Relaxed structures: C2/c SrSiO3(10-1) on R-3 SbI3(0001)

1 cell of SrSiO3(10-1) on 2 of SbI3(0001), with [010] along [1-210]; the film is strained by +4.4% and −1.7% in the plane and −0.8% along its normal. The learned potential PET-MAD placed the film on the substrate, for up to three pairs of terminations. DFT then relaxed up to 6 Å on each side of the interface, with the rest of the substrate held and the rest of the film rigid, and the same atoms of each slab alone.

The interface (36 I, 72 O, 12 Sb, 24 Si and 24 Sr atoms), relaxed in r2SCAN+rVV10:
168
Lattice="7.4315 0 0 0 12.8717 0 0 0 51.84" pbc="T T F"
I 1.218 2.159 6.8
I 4.981 4.308 6.798
I 1.244 6.409 6.8
I 4.934 8.595 6.8
I 1.265 10.744 6.798
I 4.96 12.845 6.8
Sb 0.004 4.295 8.541
Sb 3.72 10.731 8.541
Sb 0.005 0.001 8.58
Sb 3.721 6.437 8.58
I 6.226 2.13 10.325
I 2.479 4.321 10.323
I 6.17 6.42 10.329
I 2.51 8.566 10.325
I 6.195 10.757 10.323
I 2.454 12.856 10.329
I 4.919 0.023 13.664
I 1.276 2.164 13.664
I 4.952 4.249 13.664
I 1.203 6.458 13.664
I 4.992 8.6 13.664
I 1.237 10.685 13.664
Sb 3.716 2.145 15.407
Sb 0 8.581 15.407
Sb 0 4.291 15.468
Sb 3.716 10.726 15.468
I 6.195 2.187 17.211
I 2.44 4.271 17.211
I 6.228 6.413 17.211
I 2.479 8.623 17.211
I 6.156 10.707 17.211
I 2.512 12.849 17.211
I 4.964 8.518 20.417
I 1.23 6.49 20.465
I 1.206 10.695 20.545
I 4.782 4.205 20.602
I 4.987 0.185 20.664
I 1.388 2.102 20.779
Sb 3.772 6.417 21.949
Sb 7.369 0.014 22.058
Sb 0.045 8.583 22.457
Sb 3.548 2.161 23.905
I 6.229 6.173 23.869
I 6.036 10.714 23.919
I 2.397 8.62 24.117
I 6.455 2.09 24.33
I 2.237 4.72 24.313
I 2.348 12.412 24.652
O 3.693 2.206 25.913
O 5.479 8.52 26.049
Sr 4.364 6.556 26.862
Sr 4.947 12.831 26.935
Si 3.093 2.868 27.263
Si 6.14 9.235 27.271
O 1.461 2.693 27.388
O 0.373 9.121 27.418
O 7.043 0.703 27.706
O 3.493 4.346 27.67
O 2.229 7.139 27.662
O 5.832 10.761 27.689
Si 0.426 1.864 28.405
O 3.777 1.869 28.405
Si 1.441 8.309 28.386
Sr 1.033 5.103 28.521
Sr 0.832 11.484 28.465
O 5.542 8.348 28.588
O 5.926 5.834 29.136
O 3.453 12.281 29.102
O 2.222 9.418 29.243
O 7.11 2.979 29.276
O 1.467 1.072 29.463
O 0.464 7.495 29.491
Si 3.116 0.892 29.596
Si 6.244 7.314 29.666
Sr 4.836 3.778 29.919
Sr 4.49 10.21 29.927
O 2.173 4.586 30.56
O 7.169 11.03 30.559
O 3.544 1.531 30.988
O 5.893 7.888 31.108
Sr 0.855 2.448 31.632
Sr 1.038 8.876 31.629
Si 2.533 5.313 31.929
Si 6.804 11.749 31.929
O 4.196 5.194 32.123
O 5.142 11.631 32.123
O 7.207 0.365 32.313
O 6.007 3.302 32.255
O 2.127 6.798 32.319
O 3.331 9.742 32.253
Sr 4.668 1.158 33.147
O 1.877 4.373 33.147
Si 5.239 4.375 33.146
Sr 4.671 7.593 33.147
O 0.032 10.812 33.147
Si 4.1 10.811 33.146
O 2.137 1.946 33.973
O 6.008 5.447 34.035
O 7.207 8.385 33.973
O 3.331 11.88 34.037
O 4.197 3.556 34.17
O 5.141 9.989 34.168
Si 2.534 3.433 34.364
Si 6.804 9.872 34.363
Sr 0.858 6.31 34.652
Sr 1.051 12.744 34.654
O 5.878 0.774 35.263
O 3.459 7.207 35.263
O 2.163 4.137 35.742
O 7.173 10.578 35.741
Sr 4.574 11.48 36.35
Sr 4.766 5.046 36.352
Si 6.249 1.481 36.64
Si 3.088 7.917 36.64
O 0.48 1.361 36.834
O 1.426 7.798 36.834
O 5.843 2.966 37.03
O 7.046 5.91 36.964
O 3.492 9.404 37.025
O 2.291 12.342 36.967
Si 1.524 0.542 37.857
O 5.593 0.54 37.858
Sr 0.955 3.761 37.858
Si 0.384 6.978 37.857
O 3.747 6.979 37.858
Sr 0.952 10.197 37.858
O 2.292 1.614 38.747
O 3.491 4.553 38.684
O 7.047 8.048 38.749
O 5.853 10.985 38.685
O 1.426 6.156 38.88
O 0.481 12.595 38.882
Si 3.088 6.039 39.074
Si 6.25 12.472 39.075
Sr 4.574 2.477 39.363
Sr 4.766 8.912 39.366
O 7.161 3.415 39.93
O 2.173 9.858 39.93
O 5.907 0.312 40.453
O 3.429 6.751 40.452
Sr 1.124 1.115 41.102
Sr 0.781 7.551 41.1
Si 6.798 3.987 41.367
Si 2.539 10.425 41.367
O 5.146 3.846 41.541
O 4.191 10.281 41.541
O 3.376 1.929 41.751
O 5.956 8.361 41.758
O 7.164 5.459 41.892
O 2.173 11.895 41.897
O 0.044 2.94 42.46
Sr 4.525 6.273 42.507
O 1.861 9.378 42.459
Sr 4.813 12.709 42.505
Si 4.157 3.021 42.626
Si 5.177 9.457 42.63
O 3.369 4.182 43.366
O 5.967 10.62 43.365
O 7.237 0.599 43.543
O 2.104 7.029 43.532
O 5.189 2.17 43.595
O 4.141 8.611 43.602
Si 6.851 2.136 43.835
Si 2.477 8.567 43.834
Sr 1.193 4.798 43.995
Sr 0.713 11.231 44
O 7.377 3.012 45.024
O 1.934 9.426 45.026

The strained slab of C2/c SrSiO3(10-1) alone (72 O, 24 Si and 24 Sr atoms), relaxed in r2SCAN+rVV10:
120
Lattice="7.4315 0 0 0 12.8717 0 0 0 33.6" pbc="T T F"
O 3.698 1.941 7.28
O 5.639 8.379 7.281
Sr 4.9 0.101 8.29
Sr 4.439 6.537 8.29
Si 3.149 2.784 8.483
Si 6.191 9.22 8.484
O 1.485 2.723 8.709
O 0.424 9.157 8.708
O 3.514 4.321 8.802
O 5.828 10.757 8.805
O 7.075 0.724 8.942
O 2.265 7.16 8.943
Si 0.442 1.883 9.679
Si 1.467 8.319 9.68
Sr 1.103 5.068 9.793
Sr 0.803 11.503 9.793
O 3.761 1.963 9.851
O 5.579 8.398 9.852
O 5.897 5.876 10.397
O 3.444 12.312 10.397
O 7.1 2.983 10.554
O 2.239 9.42 10.554
O 1.431 1.056 10.763
O 0.478 7.492 10.765
Si 3.083 0.91 10.937
Si 6.257 7.346 10.938
Sr 4.845 3.793 11.206
Sr 4.495 10.229 11.206
O 2.191 4.584 11.85
O 7.148 11.018 11.851
O 3.444 1.473 12.379
O 5.895 7.908 12.38
Sr 0.863 2.425 12.933
Sr 1.046 8.862 12.934
Si 2.534 5.3 13.229
Si 6.805 11.736 13.229
O 4.197 5.18 13.424
O 5.143 11.617 13.424
O 7.208 0.351 13.614
O 6.008 3.289 13.556
O 2.128 6.785 13.619
O 3.332 9.729 13.553
Sr 4.669 1.145 14.447
O 1.878 4.359 14.447
Si 5.24 4.361 14.447
Sr 4.672 7.58 14.447
O 0.033 10.798 14.447
Si 4.101 10.797 14.447
O 2.138 1.932 15.274
O 6.009 5.433 15.336
O 7.207 8.372 15.273
O 3.332 11.867 15.338
O 4.198 3.542 15.471
O 5.142 9.975 15.469
Si 2.535 3.419 15.664
Si 6.805 9.858 15.663
Sr 0.859 6.296 15.953
Sr 1.052 12.73 15.955
O 5.878 0.761 16.564
O 3.46 7.194 16.564
O 2.164 4.123 17.043
O 7.174 10.564 17.041
Sr 4.766 5.032 17.652
Sr 4.575 11.466 17.65
Si 6.25 1.467 17.941
Si 3.089 7.903 17.941
O 0.481 1.347 18.135
O 1.427 7.785 18.135
O 5.844 2.952 18.331
O 7.047 5.896 18.265
O 3.493 9.39 18.325
O 2.292 12.328 18.267
Si 1.524 0.528 19.158
O 5.594 0.527 19.159
Sr 0.956 3.747 19.159
Si 0.385 6.964 19.158
O 3.748 6.966 19.159
Sr 0.953 10.184 19.158
O 2.293 1.6 20.047
O 3.492 4.539 19.985
O 7.048 8.034 20.049
O 5.854 10.971 19.985
O 1.427 6.143 20.18
O 0.482 12.582 20.182
Si 3.089 6.026 20.375
Si 6.251 12.459 20.376
Sr 4.575 2.464 20.664
Sr 4.767 8.898 20.666
O 7.162 3.402 21.23
O 2.174 9.844 21.231
O 5.908 0.298 21.753
O 3.43 6.738 21.752
Sr 1.125 1.101 22.403
Sr 0.782 7.537 22.401
Si 6.799 3.973 22.667
Si 2.54 10.411 22.668
O 5.147 3.832 22.841
O 4.192 10.267 22.841
O 3.377 1.916 23.051
O 5.957 8.348 23.058
O 7.165 5.445 23.192
O 2.174 11.882 23.198
O 0.045 2.927 23.761
Sr 4.526 6.26 23.808
O 1.861 9.364 23.759
Sr 4.814 12.695 23.805
Si 4.157 3.008 23.927
Si 5.178 9.443 23.931
O 3.37 4.168 24.666
O 5.968 10.606 24.666
O 7.238 0.585 24.844
O 2.105 7.016 24.832
O 5.19 2.156 24.896
O 4.141 8.598 24.902
Si 6.852 2.122 25.136
Si 2.478 8.554 25.135
Sr 1.194 4.784 25.296
Sr 0.714 11.218 25.3
O 7.378 2.998 26.325
O 1.935 9.413 26.327
